Relaxed crystal structures

V2OCl4 (P-1), relaxed in r2SCAN+U+rVV10:
{"group": "P-1", "cell": {"a": 7.219, "b": 9.456, "c": 10.27, "alpha": 98.87, "beta": 98.85, "gamma": 111.63}, "sites": [["V", "2i", 0.0842, 0.3814, 0.047], ["V", "2i", 0.2494, 0.4995, 0.4994], ["V", "2i", 0.2506, 0.003, 0.0007], ["V", "2i", 0.4158, 0.6166, 0.9516], ["O", "2i", 0.1565, 0.5667, 0.961], ["O", "2i", 0.3576, 0.4309, 0.0431], ["Cl", "2i", 0.0908, 0.1556, 0.1426], ["Cl", "2i", 0.0938, 0.6875, 0.5524], ["Cl", "2i", 0.1197, 0.8198, 0.1443], ["Cl", "2i", 0.2056, 0.5429, 0.2771], ["Cl", "2i", 0.2886, 0.4531, 0.7212], ["Cl", "2i", 0.3879, 0.182, 0.8553], ["Cl", "2i", 0.4055, 0.839, 0.8576], ["Cl", "2i", 0.4079, 0.3129, 0.4472]]}

V2OCl4 (C2/m), relaxed in r2SCAN+U+rVV10:
{"group": "C2/m", "cell": {"a": 13.049, "b": 3.488, "c": 9.169, "beta": 137.69}, "sites": [["O", "2a", 0, 0, 0], ["V", "4i", 0.0811, 0, 0.9114], ["Cl", "4i", 0.4276, 0, 0.6483], ["Cl", "4i", 0.7693, 0, 0.1735]]}

Cr2OCl4 (C2/m), relaxed in r2SCAN+U+rVV10:
{"group": "C2/m", "cell": {"a": 12.831, "b": 3.45, "c": 9.041, "beta": 137.45}, "sites": [["O", "2a", 0, 0, 0], ["Cr", "4i", 0.0844, 0, 0.9109], ["Cl", "4i", 0.4299, 0, 0.6547], ["Cl", "4i", 0.7681, 0, 0.1731]]}

V2OCl4 (P42/m), relaxed in r2SCAN+U+rVV10:
{"group": "P4_2/m", "cell": {"a": 8.864, "c": 3.566}, "sites": [["O", "2d", 0.5, 0, 0], ["V", "4j", 0.3291, 0.0973, 0], ["Cl", "4j", 0.2201, 0.9405, 0.5], ["Cl", "4j", 0.3883, 0.2681, 0.5]]}

V2OCl4 (P42/mmc), relaxed in r2SCAN+U+rVV10:
{"group": "P4_2/mmc", "cell": {"a": 6.976, "c": 12.687}, "sites": [["O", "4j", 0.2457, 0, 0], ["V", "8o", 0, 0.2572, 0.3625], ["Cl", "8o", 0, 0.2423, 0.1578], ["Cl", "8p", 0.5, 0.2394, 0.1518]]}

V2OCl4 (Pmmn), relaxed in r2SCAN+U+rVV10:
{"group": "Pmmn", "origin": 2, "cell": {"a": 12.678, "b": 3.473, "c": 7.05}, "sites": [["O", "2a", 0.25, 0.25, 0.8788], ["V", "4f", 0.1124, 0.25, 0.8687], ["Cl", "4f", 0.9025, 0.25, 0.3624], ["Cl", "4f", 0.9075, 0.25, 0.8842]]}

V2OCl4 (P-1), relaxed in r2SCAN+U+rVV10:
{"group": "P-1", "cell": {"a": 5.824, "b": 9.027, "c": 5.823, "alpha": 88.69, "beta": 90.6, "gamma": 69.4}, "sites": [["V", "2i", 0.3995, 0.2072, -0.0042], ["V", "2i", 0.8405, 0.4051, 0.0062], ["O", "2i", 0.1506, 0.3892, 0.1222], ["Cl", "2i", 0.3462, 0.0023, 0.2339], ["Cl", "2i", 0.7375, 0.2039, 0.2211], ["Cl", "2i", 0.5264, 0.5871, 0.2492], ["Cl", "2i", 0.9325, 0.7795, 0.2654]]}

V2OCl4 (C2/m), relaxed in HSE06+D3:
{"group": "C2/m", "cell": {"a": 12.984, "b": 3.46, "c": 9.095, "beta": 138.01}, "sites": [["O", "2a", 0, 0, 0], ["V", "4i", 0.0807, 0, 0.91], ["Cl", "4i", 0.4267, 0, 0.6455], ["Cl", "4i", 0.7698, 0, 0.1743]]}

V2OCl4 (P-1), relaxed in HSE06+D3:
{"group": "P-1", "cell": {"a": 5.854, "b": 8.83, "c": 5.742, "alpha": 87.88, "beta": 90.23, "gamma": 69.61}, "sites": [["V", "2i", 0.397, 0.2086, 0.0046], ["V", "2i", 0.8286, 0.4089, -0.0241], ["O", "2i", 0.1511, 0.3899, 0.1201], ["Cl", "2i", 0.3468, -0.0022, 0.2368], ["Cl", "2i", 0.7395, 0.2071, 0.2213], ["Cl", "2i", 0.5314, 0.5859, 0.2509], ["Cl", "2i", 0.9313, 0.7776, 0.272]]}

V2OCl4 (C2/m), relaxed in r2SCAN+U+rVV10:
{"group": "C2/m", "cell": {"a": 12.354, "b": 3.488, "c": 8.796, "beta": 132.18}, "sites": [["V", "4i", 0.1698, 0, 0.2509], ["O", "2a", 0, 0, 0], ["Cl", "4i", 0.2208, 0, 0.7932], ["Cl", "4i", 0.4041, 0, 0.6348]]}

V2OCl4 (P2), relaxed in r2SCAN+U+rVV10:
{"group": "P2", "cell": {"a": 6.541, "b": 3.68, "c": 12.134, "beta": 95.14}, "sites": [["V", "1a", 0, 0, 0], ["V", "1c", 0.5, 0.4953, 0], ["V", "2e", 0.25, 0.2865, 0.5001], ["O", "2e", 0.25, 0.7279, 0.5001], ["Cl", "2e", 0.023, 0.2154, 0.6401], ["Cl", "2e", 0.1859, 0.501, 0.1098], ["Cl", "2e", 0.314, 0.9942, 0.8906], ["Cl", "2e", 0.4764, 0.2152, 0.3599]]}

V2OCl4 (Pnna), relaxed in r2SCAN+U+rVV10:
{"group": "Pnna", "cell": {"a": 5.442, "b": 9.466, "c": 11.225}, "sites": [["V", "8e", 0.9742, 0.1241, 0.085], ["O", "4c", 0.25, 0, 0.0318], ["Cl", "4c", 0.25, 0, 0.7706], ["Cl", "8e", 0.1495, 0.2823, 0.9396], ["Cl", "4d", 0.17, 0.25, 0.25]]}

V2OCl4 (C2/m), relaxed in r2SCAN+U+rVV10:
{"group": "C2/m", "cell": {"a": 12.678, "b": 3.565, "c": 37.335, "beta": 91.92}, "sites": [["V", "4i", 0.0133, 0, 0.2399], ["V", "4i", 0.1136, 0, 0.6498], ["V", "4i", 0.1636, 0, 0.1357], ["V", "4i", 0.191, 0, 0.5381], ["V", "4i", 0.2785, 0, 0.0334], ["V", "4i", 0.4252, 0, 0.9699], ["O", "4i", 0.1055, 0, 0.0373], ["O", "4i", 0.2629, 0, 0.9768], ["O", "4i", 0.4255, 0, 0.0216], ["Cl", "4i", -0.011, 0, 0.6968], ["Cl", "4i", 0.0195, 0, 0.1749], ["Cl", "4i", 0.1749, 0, 0.4705], ["Cl", "4i", 0.2304, 0, 0.601], ["Cl", "4i", 0.2515, 0, 0.8329], ["Cl", "4i", 0.2859, 0, 0.3226], ["Cl", "4i", 0.3069, 0, 0.0958], ["Cl", "4i", 0.3599, 0, 0.7551], ["Cl", "4i", 0.3863, 0, 0.2353], ["Cl", "4i", 0.4273, 0, 0.8993], ["Cl", "4i", 0.432, 0, 0.4606], ["Cl", "4i", 0.4909, 0, 0.3764]]}
